Relaxed point defects in WRu3 (P63/mmc)

Each is one defect in a periodic cell, named by the atoms that it adds and removes. Nearby atoms may have rearranged, and its site needn't be the most stable one. Unless it was free, the lattice is the bulk crystal's, which may come from another functional.

Cr in place of one W atom (CrRu36W11, net moment 0.2 μB), relaxed in r2SCAN:
48
Lattice="8.2022 4.7355 0 -8.2022 4.7355 0 27.3407 0 8.6763" pbc="T T T"
Ru 4.101 0.795 1.087
Cr 0.005 3.159 1.086
Ru 2.721 3.162 1.089
W 5.474 3.16 1.096
Ru 8.208 3.154 1.086
Ru -1.355 5.51 1.088
Ru 1.365 5.511 1.084
Ru 4.111 5.531 1.087
Ru 6.852 5.542 1.088
Ru 9.563 5.543 1.085
W 2.739 7.896 1.078
Ru 5.492 7.898 1.085
Ru 15.062 3.935 3.24
Ru 8.21 6.341 3.239
Ru 9.553 8.675 3.239
W 8.206 1.585 3.262
Ru 10.94 1.581 3.25
Ru 4.106 3.95 3.252
Ru 6.841 3.949 3.251
Ru 12.309 3.947 3.251
Ru 9.575 3.951 3.25
W 5.471 6.315 3.263
W 10.944 6.316 3.263
Ru 13.676 6.317 3.252
Ru 17.772 0.789 5.425
Ru 13.676 3.165 5.425
Ru 19.139 3.162 5.412
W 21.877 3.16 5.424
Ru 12.308 5.523 5.437
Ru 15.044 5.523 5.413
Ru 17.781 5.525 5.424
Ru 20.507 5.531 5.436
Ru 23.249 5.531 5.413
Ru 16.414 7.897 5.436
W 19.143 7.896 5.385
W 16.41 3.16 5.465
Ru 21.878 1.581 7.597
W 24.609 1.581 7.586
Ru 20.51 3.949 7.597
Ru 23.245 3.949 7.597
Ru 26.001 3.939 7.61
Ru 28.693 3.935 7.61
Ru 17.776 3.951 7.599
Ru 19.142 6.341 7.609
W 21.88 6.315 7.586
Ru 24.613 6.317 7.599
W 27.347 6.32 7.586
Ru 23.244 8.684 7.599
